Relaxed crystal structures

LiCu2Ge (Fm-3m), relaxed in PBE:
{"group": "Fm-3m", "cell": {"a": 5.906}, "sites": [["Li", "4a", 0, 0, 0], ["Cu", "8c", 0.25, 0.25, 0.25], ["Ge", "4b", 0.5, 0.5, 0.5]]}

LiMg2Ge (Fm-3m), relaxed in PBE:
{"group": "Fm-3m", "cell": {"a": 6.744}, "sites": [["Ge", "4a", 0, 0, 0], ["Li", "4b", 0.5, 0.5, 0.5], ["Mg", "8c", 0.25, 0.25, 0.25]]}

Li8MgGe (R-3m), relaxed in PBE:
{"group": "R-3m", "cell": {"a": 4.608, "c": 58.231}, "sites": [["Li", "3a", 0, 0, 0], ["Li", "6c", 0, 0, 0.0446], ["Li", "6c", 0, 0, 0.0983], ["Li", "6c", 0, 0, 0.1506], ["Mg", "6c", 0, 0, 0.2026], ["Li", "6c", 0, 0, 0.2557], ["Ge", "6c", 0, 0, 0.3003], ["Li", "6c", 0, 0, 0.3468], ["Li", "6c", 0, 0, 0.3905], ["Li", "6c", 0, 0, 0.4463], ["Li", "3b", 0, 0, 0.5]]}

Li8MgGe (R-3m), no spin, relaxed in PBE:
{"group": "R-3m", "cell": {"a": 4.614, "c": 57.612}, "sites": [["Li", "6c", 0, 0, 0.0255], ["Li", "6c", 0, 0, 0.0683], ["Mg", "6c", 0, 0, 0.1219], ["Li", "6c", 0, 0, 0.1756], ["Li", "6c", 0, 0, 0.2283], ["Li", "6c", 0, 0, 0.2809], ["Li", "6c", 0, 0, 0.325], ["Ge", "6c", 0, 0, 0.3717], ["Li", "6c", 0, 0, 0.4181], ["Li", "6c", 0, 0, 0.4734]]}

Li8MgGe (P4/m), relaxed in PBE:
{"group": "P4/m", "cell": {"a": 6.384, "c": 4.423}, "sites": [["Ge", "1a", 0, 0, 0], ["Mg", "1d", 0.5, 0.5, 0.5], ["Li", "4j", 0.1947, 0.3686, 0], ["Li", "4k", 0.2747, 0.0792, 0.5]]}

Li8MgGe (I41/a), no spin, relaxed in PBE:
{"group": "I4_1/a", "origin": 1, "cell": {"a": 9.221, "c": 8.355}, "sites": [["Ge", "4a", 0, 0, 0], ["Mg", "4b", 0, 0, 0.5], ["Li", "16f", 0.2969, 0.1027, 0.9804], ["Li", "16f", 0.3077, 0.0826, 0.5183]]}

Li8MgGe (C2/c), no spin, relaxed in PBE:
{"group": "I2/a", "cell": {"a": 7.922, "b": 9.528, "c": 9.875, "beta": 106.58}, "sites": [["Ge", "4e", 0.25, 0.8855, 0], ["Mg", "4e", 0.25, 0.3837, 0], ["Li", "8f", 0.3626, 0.8749, 0.2871], ["Li", "8f", 0.5367, 0.89, 0.9049], ["Li", "8f", 0.3348, 0.3812, 0.3162], ["Li", "8f", 0.5661, 0.3466, 0.9112]]}

Li15Mg2Ge2 (R-3m), relaxed in PBE:
{"group": "R-3m", "cell": {"a": 4.618, "c": 54.217}, "sites": [["Li", "3a", 0, 0, 0], ["Li", "6c", 0, 0, 0.0555], ["Li", "6c", 0, 0, 0.1107], ["Li", "6c", 0, 0, 0.1575], ["Ge", "6c", 0, 0, 0.2073], ["Li", "6c", 0, 0, 0.2572], ["Li", "6c", 0, 0, 0.3154], ["Mg", "6c", 0, 0, 0.3715], ["Li", "6c", 0, 0, 0.4278], ["Li", "6c", 0, 0, 0.4731]]}

Li8MgGe (P4/n), relaxed in PBE:
{"group": "P4/n", "origin": 2, "cell": {"a": 6.795, "c": 7.645}, "sites": [["Ge", "2c", 0.25, 0.25, 0.1003], ["Mg", "2c", 0.25, 0.25, 0.6552], ["Li", "8g", 0.5362, 0.3339, 0.3655], ["Li", "8g", 0.5546, 0.3778, 0.8867]]}
